Relaxed surfaces of CuHg2GaSe4 (I-42m)

Miller indices refer to the conventional cell with roughly a = 5.8 Å, c = 11.9 Å. A slab's termination, or an adsorbate's site, needn't be the most stable one. Unless it was free, the lattice is the bulk crystal's, which may come from another functional.

A (101) slab (6 Cu, 6 Ga, 12 Hg and 24 Se atoms), relaxed in PBEsol:
48
Lattice="5.7877 0 0 0 13.2386 0 0 0 29.7559" pbc="T T F"
Se 0.915 4.684 7.543
Se 4.152 11.355 7.661
Cu 0.043 12.725 8.262
Se 1.822 0.738 8.834
Hg 2.784 3.782 8.802
Se 4.352 7.178 8.825
Hg 5.493 9.492 8.879
Ga 0.056 5.445 9.627
Ga 2.952 11.998 9.66
Se 1.541 10.18 10.545
Se 4.488 3.558 10.58
Hg 0.094 1.217 10.736
Hg 3.018 7.976 10.933
Se 1.516 5.89 11.545
Se 4.388 12.479 11.595
Cu 2.897 4.06 12.316
Cu 0.031 10.706 12.343
Se 1.395 2.292 12.896
Se 4.375 8.922 13.022
Hg 2.868 0.216 13.548
Hg 5.78 6.738 13.535
Se 4.311 4.636 14.163
Se 1.461 11.278 14.168
Ga 0.007 2.816 14.845
Ga 2.901 9.451 14.911
Se 4.355 0.989 15.588
Se 1.417 7.631 15.592
Hg 2.887 5.529 16.221
Hg 5.762 12.051 16.208
Se 1.481 3.345 16.734
Se 4.289 9.975 16.86
Cu 2.925 1.561 17.413
Cu 0.003 8.207 17.44
Se 4.41 6.377 18.21
Se 1.494 13.027 18.161
Hg 0.125 4.291 18.823
Hg 2.988 11.05 19.02
Se 4.435 2.087 19.211
Se 1.594 8.709 19.176
Ga 0.058 0.269 20.096
Ga 2.95 6.822 20.129
Hg 2.6 2.775 20.877
Se 1.459 5.089 20.931
Se 4.716 11.529 20.921
Hg 5.678 8.485 20.954
Cu 2.937 12.78 21.494
Se 1.258 0.912 22.095
Se 3.809 7.583 22.213

A (001) slab (3 Cu, 3 Ga, 6 Hg and 12 Se atoms), relaxed in PBEsol:
24
Lattice="5.7877 0 0 0 5.7877 0 0 0 31.9996" pbc="T T F"
Hg 0 2.894 8.374
Se 4.031 1.223 8.66
Se 1.757 4.564 8.66
Cu 0 0 9.887
Ga 2.894 2.894 10.101
Se 1.367 1.436 11.344
Se 4.421 4.352 11.344
Hg 2.894 0 12.965
Hg 0 2.894 13.08
Se 4.301 1.449 14.702
Se 1.486 4.339 14.702
Ga 0 0 16
Cu 2.894 2.894 16
Se 1.486 1.449 17.297
Se 4.301 4.339 17.297
Hg 0 2.894 18.92
Hg 2.894 0 19.035
Se 4.421 1.436 20.655
Se 1.367 4.352 20.655
Ga 2.894 2.894 21.898
Cu 0 0 22.112
Se 1.757 1.223 23.34
Se 4.031 4.564 23.34
Hg 0 2.894 23.626

A (110) slab (3 Cu, 3 Ga, 6 Hg and 12 Se atoms), relaxed in PBEsol with the first 8 atoms held:
24
Lattice="7.2242 0 0 -2.5874 6.745 0 0 0 24.3996" pbc="T T F"
Ga 0 0 11.163
Se 0.107 2.444 11.163
Cu 2.318 3.372 11.163
Se 2.393 5.77 11.163
Hg 3.612 0 13.209
Se 3.387 2.638 13.18
Hg -1.294 3.372 13.209
Se -1.519 6.01 13.237
Se 0.086 2.426 6.843
Se 2.403 5.796 6.843
Cu 6.885 0.233 7.61
Ga 2.033 3.568 7.618
Hg -1.193 3.312 8.965
Hg 1.117 6.672 8.965
Se 3.478 2.575 9.235
Se -1.457 5.968 9.151
Se 0.094 2.34 15.247
Se 2.486 5.82 15.247
Ga 2.328 3.366 15.271
Cu -2.441 6.644 15.389
Hg 3.222 0.059 16.73
Hg 5.736 3.715 16.73
Se 3.386 2.639 17.282
Se -1.643 6.095 17.551

A (102) slab (5 Cu, 5 Ga, 10 Hg and 20 Se atoms), relaxed in PBEsol:
40
Lattice="5.7877 0 0 0 16.6058 0 0 0 22.7352" pbc="T T F"
Se 1.588 12.251 6.831
Se 1.606 3.9 7.054
Se 1.359 0.13 7.159
Se 1.262 8.42 7.191
Hg 2.561 14.456 7.643
Hg 2.511 6.257 7.725
Cu 2.505 10.325 7.733
Ga 2.629 1.935 7.92
Se 4.426 10.305 9.091
Hg 0.263 12.445 9.051
Hg 0.035 4.164 9.211
Cu 0.213 16.537 9.247
Se 4.504 1.861 9.345
Ga 0.066 8.349 9.271
Se 4.515 14.65 9.388
Se 4.416 6.358 9.491
Hg 2.893 10.482 11.202
Se 1.506 8.23 11.268
Se 1.512 16.478 11.278
Cu 2.909 6.286 11.368
Ga 3.09 14.589 11.368
Hg 2.893 2.089 11.533
Se 1.506 4.342 11.467
Se 1.512 12.699 11.457
Se 4.416 6.214 13.245
Se 4.515 14.528 13.347
Se 4.504 10.71 13.39
Ga 0.066 4.222 13.464
Hg 0.035 8.408 13.525
Cu 0.213 12.64 13.488
Se 4.426 2.267 13.645
Hg 0.263 0.126 13.684
Ga 2.629 10.636 14.815
Cu 2.505 2.247 15.002
Hg 2.511 6.314 15.01
Hg 2.561 14.721 15.092
Se 1.262 4.151 15.544
Se 1.359 12.441 15.577
Se 1.606 8.671 15.681
Se 1.588 0.32 15.904

A (211) slab (5 Cu, 5 Ga, 10 Hg and 20 Se atoms), relaxed in PBEsol with the first 14 atoms held:
40
Lattice="7.2242 0 0 0.269 10.9139 0 0 0 26.5196" pbc="T T F"
Se 5.974 3.03 11.166
Ga 0.269 9.379 11.496
Se 5.249 10.283 11.862
Hg 6.199 5.486 12.129
Se 3.656 6.177 12.378
Cu 4.906 1.592 12.761
Se 2.694 2.452 13.109
Hg 3.881 8.612 13.393
Se 1.338 9.282 13.695
Ga 2.587 4.718 14.025
Se 0.343 5.622 14.391
Hg 1.294 0.824 14.658
Se 5.974 1.516 14.907
Cu 0.269 7.845 15.29
Se 5.917 4.597 7.265
Se 4.743 1.008 7.644
Hg 0.963 4.156 8.054
Se 3.482 7.79 8.369
Cu 6.605 0.359 8.701
Ga 4.989 3.014 8.913
Hg 5.748 6.862 8.873
Hg 4.331 10.015 9.399
Se 2.85 4.054 9.599
Se 1.49 10.71 9.868
Cu 2.777 6.441 10.169
Se 0.441 7.097 10.54
Hg 1.242 2.175 10.98
Se 5.303 8.754 15.624
Hg 6.279 3.861 16.056
Se 3.707 4.66 16.178
Ga 4.821 0.152 16.604
Se 2.515 0.732 16.99
Cu 2.281 3.053 17.143
Se 1.596 7.569 17.311
Hg 4.314 7.048 17.416
Hg 0.521 9.662 18.135
Se 0.384 3.71 18.316
Ga 7.337 6.029 18.459
Se 5.9 0.515 18.685
Se 5.599 7.015 19.613
